Relaxed structures: amorphous Zr80Hf10P10

A learned potential made each cell by melting and quenching, and DFT then relaxed it at 0 K.

A cell of the glass, with its volume free (10 Hf, 10 P and 80 Zr atoms), relaxed in r2SCAN:
100
Lattice="13.017 0 0 0 13.017 0 0 0 13.017" pbc="T T T"
Zr 4.802 0.552 0.06
Zr 10.766 6.65 0.445
Zr 6.113 2.983 0.499
Zr 11.335 3.328 0.527
Zr 12.143 0.077 0.747
Zr 2.216 0.373 0.982
Zr 8.552 4.328 1.008
P 9.033 8.556 1.062
Hf 11.328 10.013 1.087
Zr 8.263 11.238 1.083
Hf 4.794 11.026 1.327
Hf 6.403 8.554 1.357
Zr 5.347 5.653 1.466
Hf 1.417 10.621 1.633
Zr 3.355 8.155 1.681
Zr 0.198 7.804 2.103
Zr 0.638 2.818 2.332
P 12.461 5.231 2.266
Zr 9.876 1.709 2.364
Hf 2.268 5.37 2.45
Zr 6.726 0.785 2.586
Hf 4.067 2.722 2.714
Zr 8.134 6.632 2.767
Zr 10.132 12.104 3.364
Zr 10.252 4.487 3.497
Zr 0.289 12.986 3.468
Zr 9.391 9.281 3.661
Zr 6.532 10.694 3.717
Zr 6.928 4.046 3.824
Zr 3.908 12.821 3.781
Zr 5.244 7.291 4.014
Zr 3.504 10.002 4.027
Zr 12.578 10.09 4.07
Zr 1.699 7.692 4.585
Zr 11.576 7.236 4.684
Zr 8.565 1.435 4.888
Zr 0.372 4.78 4.928
Zr 2.022 1.994 5.037
P 6.325 12.983 5.115
Zr 3.458 4.918 5.184
Zr 11.648 2.17 5.263
Zr 5.129 2.269 5.484
Zr 8.849 6.778 5.792
Zr 1.768 11.803 5.826
P 10.892 4.851 5.976
Zr 11.724 12.048 6.008
Zr 8.256 11.408 6.12
Hf 6.636 8.933 6.23
Zr 6.097 5.99 6.475
Zr 8.584 3.642 6.589
Hf 4.789 11.518 6.581
Zr 3.593 8.432 6.841
Zr 10.399 9.298 6.777
Zr 0.309 9.323 7.098
Zr 10.016 0.844 7.465
Zr 1.937 3.679 7.62
Zr 0.95 6.445 7.592
Zr 6.828 0.846 7.711
P 3.593 5.926 7.67
Zr 0.253 1.095 7.876
Zr 3.564 1.17 7.925
Zr 10.864 6.523 8.047
Zr 5.226 3.887 8.229
Zr 11.49 3.528 8.253
Zr 8.371 8.228 8.771
Zr 2.022 11.559 8.752
Zr 5.514 9.864 8.895
Zr 11.732 11.696 8.948
Zr 8.446 11.336 8.985
Zr 8.031 5.171 9.139
Zr 5.569 6.978 9.274
Zr 1.906 8.787 9.651
Zr 8.798 1.873 9.808
Zr 11.619 9.004 9.817
Zr 4.787 12.415 9.814
P 3.306 3.194 10.029
Zr 2.69 5.849 10.251
Zr 0.59 3.581 10.361
Zr 12.672 6.432 10.516
Zr 5.685 2.145 10.58
P 9.951 6.972 10.618
Hf 11.742 1.377 10.732
Zr 2.098 0.831 10.784
Zr 10.352 4.321 11.079
Zr 5.316 4.991 11.345
P 7.748 3.851 11.437
Zr 7.253 12.571 11.452
Zr 9.203 9.479 11.613
Zr 6.354 9.928 11.627
Zr 0.176 11.075 11.665
Zr 10.213 12.126 11.719
Zr 3.13 10.859 11.836
Zr 4.464 7.983 11.879
Zr 7.721 6.733 12.098
Zr 1.341 8.179 12.428
Zr 8.761 1.62 12.712
P 0.605 2.188 12.681
Zr 3.08 3.304 12.768
Hf 0.628 5.149 12.939
P 3.149 5.99 12.943

A cell of the glass, with its volume free (10 Hf, 10 P and 80 Zr atoms), relaxed in r2SCAN:
100
Lattice="13.0135 0 0 0 13.0135 0 0 0 13.0135" pbc="T T T"
Zr 0.017 10.705 0.213
Zr 1.866 2.169 0.252
P 2.148 12.438 0.476
Hf 9.775 4.013 0.873
Zr 7.895 1.281 1.013
Zr 4.861 2.749 0.997
Hf 11.214 8.388 1.019
Zr 8.598 9.785 1.026
Zr 5.185 5.871 1.102
Zr 1.26 7.014 1.716
Zr 8.423 6.706 1.832
Zr 0.107 0.095 1.906
Zr 2.939 10.434 1.897
Zr 6.173 11.748 1.887
P 10.58 0.902 2.03
Zr 12.365 3.145 2.269
Zr 5.466 8.771 2.269
Hf 2.193 4.238 2.405
Hf 11.476 5.943 2.575
Zr 3.383 0.532 2.713
Zr 7.018 3.985 2.735
Hf 10.812 11.075 2.691
Zr 12.979 9.223 3.301
Zr 9.641 2.725 3.714
Zr 3.669 6.464 3.683
Zr 8.635 12.872 3.729
Zr 6.033 1.187 3.797
Zr 10.172 8.306 3.943
Zr 1.266 1.893 4.224
Zr 6.711 6.749 4.159
Zr 7.562 9.994 4.199
Zr 4.467 3.477 4.417
Zr 11.702 0.35 4.527
Zr 9.312 5.519 4.627
Zr 0.718 6.062 4.606
Zr 1.455 11.82 4.552
Zr 2.276 8.878 4.719
Zr 4.814 11.355 4.695
Zr 11.98 3.576 5.478
Zr 5.175 8.563 5.505
Zr 9.892 10.879 5.733
Zr 7.527 3.128 5.783
Zr 3.343 0.63 6.134
Zr 2.227 3.807 6.237
Zr 12.839 10.085 6.307
Zr 7.096 0.096 6.44
Zr 11.443 7.062 6.453
Zr 10.14 1.076 6.62
Hf 3.049 6.807 6.731
Zr 8.385 7.74 6.719
Zr 5.883 5.329 6.859
Zr 6.953 10.344 7.299
P 1.557 11.889 7.256
Zr 0.318 1.107 7.379
Zr 9.662 4.684 7.424
Zr 5.022 2.494 7.548
Zr 3.201 9.964 7.564
P 4.942 12.024 7.642
P 11.335 11.973 7.687
Zr 0.011 5.014 7.888
P 11.443 2.843 8.295
Hf 10.642 9.377 8.295
Zr 0.622 8.032 8.437
P 2.526 2.338 8.46
Zr 5.712 7.668 8.501
Zr 8.631 2.117 8.552
Hf 3.146 4.941 9.02
Zr 9.005 11.945 9.101
Zr 3.006 12.87 9.296
Zr 0.158 10.989 9.415
Zr 8.227 6.213 9.531
Zr 6.156 0.385 9.594
Zr 6.529 3.65 9.601
Zr 11.315 0.627 9.849
Zr 11.261 6.772 9.828
Zr 8.006 9.191 9.843
Zr 3.079 7.838 10.042
Zr 5.145 10.481 10.125
Zr 0.601 3.089 10.22
P 0.867 5.938 10.312
Zr 10.257 3.995 10.561
Zr 3.865 2.612 10.835
Zr 5.236 5.832 10.994
Zr 8.755 1.313 11.229
Zr 0.812 0.161 11.4
Zr 10.478 9.617 11.365
Hf 2.467 10.584 11.422
P 6.24 1.831 11.862
Zr 0.468 8.077 11.901
Zr 7.349 11.522 11.965
Zr 2.533 5.13 12.249
Hf 9.453 6.61 12.192
Zr 6.59 8.267 12.247
Zr 4.458 12.944 12.435
Zr 7.33 4.256 12.455
Zr 11.641 1.923 12.606
Zr 12.426 5.064 12.658
Zr 3.512 8.036 12.934
P 4.881 10.336 12.891
Zr 10.278 12.275 12.869

A cell of the glass, with its volume free (10 Hf, 10 P and 80 Zr atoms), relaxed in r2SCAN:
100
Lattice="13.0051 0 0 0 13.0051 0 0 0 13.0051" pbc="T T T"
Zr 1.531 0.995 0.495
Zr 5.092 5.18 0.514
Zr 8.356 4.07 0.659
Zr 4.374 1.211 0.783
Zr 12.964 3.668 0.822
Zr 0.455 10.579 0.805
Zr 12.62 7.44 0.911
Zr 2.224 6.089 1.013
P 10.817 11.735 0.965
Zr 10.356 1.546 1.075
Zr 3.21 8.918 1.134
Zr 8.336 10.54 1.064
Zr 7.263 0.726 1.272
Zr 6.11 8.151 1.297
Zr 9.408 7.36 1.683
Zr 5.566 11.184 2.096
Hf 2.835 3.493 2.351
Hf 2.671 11.777 2.4
Hf 12.559 12.947 2.425
Zr 6.047 3.354 2.46
Zr 11.182 9.713 2.764
Zr 10.408 4.743 3.006
Zr 7.282 5.965 3.237
Zr 1.312 8.56 3.187
Zr 9.241 12.345 3.202
Zr 4.042 6.201 3.328
P 11.706 7.142 3.453
Zr 0.818 5.493 3.583
Zr 8.675 2.026 3.749
Zr 12.581 2.817 3.74
Zr 7.621 9.096 3.671
Zr 5.35 1.025 3.792
Zr 1.948 1.083 3.979
Zr 4.601 9.013 4.022
Zr 0.463 11.227 4.673
Zr 9.519 7.319 4.943
Zr 6.736 11.623 5.102
Zr 11.471 0.517 5.165
Zr 3.68 11.826 5.212
P 10.477 3.142 5.337
Zr 4.759 3.829 5.331
P 2.391 9.453 5.416
Zr 9.863 10.508 5.474
Zr 7.851 4.072 5.57
Zr 12.678 8.499 5.655
Zr 1.879 3.596 5.896
Zr 2.532 6.895 6.003
P 3.625 1.4 6.078
Zr 11.783 5.399 6.167
Zr 5.798 6.611 6.301
Zr 9.061 0.299 6.581
Zr 6.248 1.355 6.72
Zr 7.661 9.081 6.812
Zr 4.74 9.506 7.011
Zr 1.273 0.39 7.122
Zr 12.038 11.206 7.246
Zr 12.396 2.648 7.268
Zr 10.56 8.262 7.527
P 3.865 5.136 7.553
Zr 8.749 6.031 7.756
Zr 1.816 10.171 7.779
Zr 9.637 3.207 8.015
Zr 6.428 3.924 8.224
Zr 3.884 12.549 8.22
Zr 3.571 2.649 8.477
Zr 1.357 4.949 8.494
Hf 6.638 11.721 8.512
Zr 0.253 7.737 8.746
Hf 3.237 7.513 8.9
Zr 9.304 10.902 8.854
Zr 11.322 0.335 9.072
P 5.679 1.237 9.347
Zr 6.487 7.705 9.289
Hf 11.434 5.395 9.362
Zr 8.276 1.233 9.478
Hf 4.345 10.21 9.946
Hf 0.789 2.01 9.972
Zr 11.868 10.24 10.069
Zr 1.438 11.882 10.143
Zr 4.625 5.198 10.233
Zr 9.594 7.838 10.216
Zr 8.475 4.515 10.569
Hf 3.48 0.916 10.984
Zr 10.785 2.54 11.042
P 12.88 4.094 11.193
Zr 1.344 6.161 11.249
P 12.092 7.593 11.158
Zr 1.462 9.106 11.401
Zr 7.195 9.796 11.386
Zr 6.246 12.586 11.507
Zr 5.951 2.805 11.577
Zr 4.403 7.664 11.703
Zr 9.391 12.343 11.714
Zr 12.288 12.821 11.982
P 8.409 1.828 12.095
Zr 2.694 3.519 12.15
Zr 7.453 6.781 12.11
Zr 10.828 5.528 12.386
Hf 3.485 11.368 12.6
Zr 10.669 9.396 12.657

A cell of the glass, with its volume free (10 Hf, 10 P and 80 Zr atoms), relaxed in r2SCAN:
100
Lattice="13.0113 0 0 0 13.0113 0 0 0 13.0113" pbc="T T T"
Zr 12.837 11.039 0.11
Zr 4.96 4.608 0.235
Hf 9.954 11.912 0.164
Zr 11.954 4.422 0.285
Zr 12.895 7.88 0.497
Zr 8.533 8.056 0.572
Zr 2.412 12.829 0.914
Zr 4.954 1.583 1.246
P 7.038 3.33 1.253
Zr 8.145 0.982 1.454
Zr 1.416 2.827 1.47
Zr 11.483 1.535 1.559
Zr 3.637 7.437 1.94
Zr 7.018 5.848 2.134
Zr 4.307 10.577 2.084
Zr 7.822 10.716 2.083
P 6.262 8.436 2.304
Zr 10.482 6.23 2.411
Zr 10.913 9.664 2.386
Hf 1.264 9.814 2.586
Zr 0.762 5.975 2.706
Zr 9.356 3.427 2.793
P 12.06 3.841 2.884
Zr 0.381 12.851 2.984
Zr 10.292 12.441 3.155
Zr 3.559 4.639 3.318
Zr 5.989 12.754 3.315
Zr 3.229 1.369 3.571
Zr 8.541 8.047 3.75
Zr 6.275 3.082 3.767
Zr 12.361 8.068 4.436
Hf 1.165 3.256 4.484
Zr 5.947 10.002 4.525
Zr 5.54 6.695 4.643
Zr 2.865 8.474 4.814
Zr 3.223 11.521 4.82
Zr 8.273 0.99 4.877
Hf 11.613 1.589 4.862
Zr 8.315 5.286 4.903
Zr 12.522 11.086 5.087
Zr 11.652 5.155 5.158
Zr 9.251 10.521 5.301
Zr 1.781 5.821 5.708
Zr 5.146 0.963 5.941
Zr 1.731 0.687 6.04
Zr 7.277 8.566 6.537
Zr 9.609 3.121 6.636
Zr 3.457 3.381 6.615
Zr 10.07 7.583 6.569
Zr 6.37 3.692 6.93
Zr 6.897 11.81 7.058
Hf 4.621 9.535 7.168
Zr 1.553 10.316 7.218
Zr 9.946 12.948 7.188
Zr 0.371 3.382 7.26
P 2.59 7.861 7.405
P 7.626 1.344 7.528
Zr 13.005 7.604 7.452
Zr 12.828 12.916 7.724
Zr 7.852 5.912 7.804
Zr 4.652 6.337 7.8
Zr 11.469 10.259 7.791
Zr 3.746 12.165 8.08
Zr 11.166 5.204 8.335
Zr 8.866 9.8 8.815
Zr 5.427 1.387 9.11
Zr 11.356 2.041 9.12
Zr 1.813 5.927 9.141
P 10.977 7.936 9.115
Zr 2.045 1.533 9.177
Zr 8.518 3.13 9.496
Hf 6.415 8.028 9.708
Zr 3.258 9.081 9.709
Zr 3.755 3.957 9.83
Zr 5.891 10.904 9.835
Zr 8.254 0.001 10.053
Zr 6.39 4.849 10.138
Zr 0.173 9.344 10.243
Zr 1.413 11.747 10.321
Zr 9.107 6.618 10.436
Zr 11.194 12.117 10.424
Zr 0.411 3.603 10.721
P 10.68 4.173 10.77
Zr 12.319 6.411 10.827
Zr 4.178 6.719 11.278
Zr 3.906 12.615 11.304
P 1.656 7.512 11.351
Hf 10.716 9.199 11.581
Hf 8.085 10.202 11.592
Zr 6.535 2.201 11.818
Zr 10.149 1.796 11.928
Zr 0.218 0.962 12.085
Hf 3.075 2.366 12.092
P 6.781 6.545 12.152
Zr 8.708 4.612 12.723
Zr 5.619 9.079 12.679
Zr 2.612 9.587 12.737
Hf 1.917 5.389 12.823
P 10.578 6.685 12.783
Zr 6.276 12.18 12.919

A cell of the glass, with its volume free (10 Hf, 10 P and 80 Zr atoms), relaxed in r2SCAN:
100
Lattice="13.0062 0 0 0 13.0062 0 0 0 13.0062" pbc="T T T"
Zr 11.12 12.746 0.122
P 3.655 0.322 0.218
Zr 8.554 7.847 0.322
Zr 9.41 4.664 0.383
Zr 3.087 10.558 0.387
Zr 11.997 2.942 0.478
Zr 4.006 7.572 0.621
Zr 2.05 2.573 0.659
Zr 11.622 6.738 0.827
P 0.432 11.303 1.125
Zr 8.298 1.431 1.159
Zr 11.237 9.817 1.449
Zr 8.12 10.777 1.402
Zr 5.149 2.083 1.551
Zr 6.284 5.313 1.6
Zr 1.139 8.647 1.611
Hf 5.465 12.031 1.846
Zr 1.399 5.596 1.967
P 3.705 4.174 2.192
Zr 6.315 8.483 2.36
Zr 2.365 12.626 2.489
Zr 12.773 0.618 2.559
Zr 9.425 5.927 2.857
Zr 9.806 12.308 3.17
Zr 10.356 2.326 3.276
Zr 12.179 4.448 3.294
Zr 7.671 3.455 3.387
Zr 9.232 8.848 3.452
Zr 4.049 10.22 3.49
Zr 1.844 2.631 3.607
Hf 4.27 6.401 3.569
Hf 12.29 7.498 3.707
Zr 6.984 0.726 3.89
Zr 0.121 10.57 3.99
Zr 4.925 3.468 4.47
Zr 2.161 8.198 4.503
Zr 7.287 10.823 4.486
Zr 4.154 0.171 4.718
Zr 7.185 6.253 4.732
P 11.486 0.386 4.977
Hf 1.701 5.369 5.007
Zr 9.816 4.437 5.597
Hf 5.376 8.433 5.571
Zr 10.526 10.738 5.693
Zr 1.019 0.099 5.765
Zr 9.235 1.353 5.943
P 12.278 5.628 5.851
Zr 10.106 7.383 5.917
Zr 12.348 2.788 6.121
Zr 2.512 10.636 6.129
Zr 2.623 2.523 6.216
Hf 6.036 1.19 6.642
Hf 7.162 3.744 6.744
Zr 4.578 5.662 6.663
Zr 0.054 8.164 6.668
Zr 5.474 11.103 6.686
P 12.89 10.825 6.831
Zr 8.02 9.241 7.044
Zr 2.857 8.028 7.576
Zr 8.484 12.033 7.577
Zr 7.461 6.424 7.771
Zr 11.557 0.006 7.873
Zr 1.312 5.081 7.879
Zr 3.758 0.081 8.05
Hf 11.24 5.679 8.246
Zr 4.057 3.169 8.417
Zr 9.716 2.843 8.607
P 9.641 7.637 8.582
P 3.704 10.453 8.637
Zr 1.378 1.511 8.743
P 12.442 3.392 8.824
Zr 10.962 9.97 8.771
Zr 5.487 8.401 8.946
Zr 1.153 11.191 9.085
Zr 6.754 1.468 9.537
Zr 0.597 7.56 9.621
Zr 6.336 11.361 9.555
Zr 6.096 4.444 9.671
Zr 3.487 6.125 9.882
Zr 8.109 8.901 10.228
Zr 9.415 12.913 10.238
Zr 8.816 5.485 10.345
P 11.908 11.901 10.543
Zr 12.105 1.557 10.675
Zr 1.474 3.77 10.843
Zr 3.096 8.946 10.889
Zr 3.855 11.913 10.934
Zr 10.91 7.651 10.966
Hf 11.593 4.735 11.092
Zr 4.048 1.959 11.163
Zr 9.378 2.524 11.531
Zr 6.219 6.683 11.635
Zr 0.065 9.854 11.818
Zr 9.839 10.389 11.859
Zr 1.214 12.974 12.085
Zr 1.342 6.597 12.221
Zr 6.613 13.003 12.237
Hf 6.699 3.318 12.3
Zr 5.99 9.735 12.366
Zr 3.97 4.7 12.593

A cell of the glass, with its volume free (10 Hf, 10 P and 80 Zr atoms), relaxed in r2SCAN:
100
Lattice="13.0059 0 0 0 13.0059 0 0 0 13.0059" pbc="T T T"
Zr 9.179 12.809 0.014
Zr 5.363 4.243 0.191
Zr 3.016 7.327 0.544
Hf 2.9 10.796 0.488
Zr 8.284 5.205 0.59
Zr 8.264 8.741 0.911
Zr 4.16 1.777 1.049
Zr 5.805 12.556 1.046
Zr 11.694 0.694 1.38
Hf 7.674 2.023 1.645
Zr 5.417 9.745 1.586
Zr 0.588 8.648 1.65
Zr 10.935 7.059 1.831
Zr 0.129 4.873 1.889
Zr 10.471 3.41 2.028
Zr 1.281 2.087 2.341
Zr 3.136 4.711 2.256
Hf 10.955 10.692 2.31
Hf 8.142 11.269 2.367
Zr 0.705 11.906 2.617
Zr 5.383 6.775 2.923
Zr 8.347 6.398 3.142
Zr 6.154 3.983 3.21
P 9.433 8.85 3.344
Zr 3.633 12.12 3.372
Zr 3.398 8.952 3.511
Zr 9.489 0.551 3.739
Zr 1.536 6.72 3.873
Zr 3.968 2.1 4.048
Zr 6.499 12.979 4.045
Hf 6.868 9.226 4.183
Zr 12.102 8.732 4.364
Zr 11.863 2.118 4.465
Zr 8.994 3.561 4.486
Zr 11.695 5.316 4.508
Zr 1.501 3.983 4.984
Zr 1.538 10.511 5.002
Zr 9.284 10.647 5.281
Zr 11.818 11.99 5.294
Zr 1.69 0.539 5.389
Zr 4.13 5.282 5.401
Zr 6.995 5.926 5.601
P 5.098 7.913 5.62
Zr 9.667 7.373 5.718
Zr 6.417 2.235 5.95
P 4.519 0.27 5.978
Hf 4.49 10.465 6.207
Zr 2.425 7.996 6.436
P 11.215 9.411 6.675
Zr 9.577 1.174 6.777
P 8.143 3.826 6.915
Zr 7.281 12.021 7.066
Zr 0.141 2.89 7.164
Zr 10.577 4.546 7.227
Zr 12.593 7.014 7.213
Zr 7.306 8.92 7.205
Zr 3.315 2.428 7.269
Zr 0.566 10.162 7.68
Zr 2.563 5.3 7.901
Zr 12.863 0.02 7.976
Zr 5.628 4.312 8.1
Zr 3.031 12.414 8.119
Zr 10.34 11.356 8.231
Zr 4.873 7.422 8.321
Hf 8.13 6.075 8.355
P 3.168 9.627 8.527
Zr 5.654 0.909 8.71
Zr 10.015 8.278 8.839
Zr 5.507 10.74 9.138
Zr 8.151 2.785 9.245
Zr 11.175 2.122 9.442
P 8.157 10.35 9.392
Zr 1.697 7.697 9.625
Zr 0.588 4.539 9.763
P 12.132 6.819 9.871
Zr 1.44 1.501 9.97
Zr 8.443 12.928 10.046
Zr 10.378 4.93 10.36
Zr 7.224 8.065 10.435
Zr 12.279 9.389 10.43
Zr 4.197 2.905 10.456
Zr 1.769 11.145 10.499
Zr 6.889 4.807 10.878
Zr 3.783 5.811 10.914
Zr 11.842 12.651 10.88
Zr 4.197 9.113 11.217
Zr 4.219 12.724 11.283
Zr 9.822 10.336 11.575
Hf 10.006 7.376 11.83
Zr 6.612 1.598 11.872
Hf 6.847 10.818 11.895
Zr 9.369 2.709 12.135
P 1.486 8.995 12.086
Zr 12.483 2.965 12.229
Zr 0.216 6.402 12.253
Zr 2.128 3.607 12.547
Hf 1.55 0.403 12.863
Zr 5.894 7.16 12.917
P 10.962 5.078 12.989
Zr 12.762 11.027 12.968
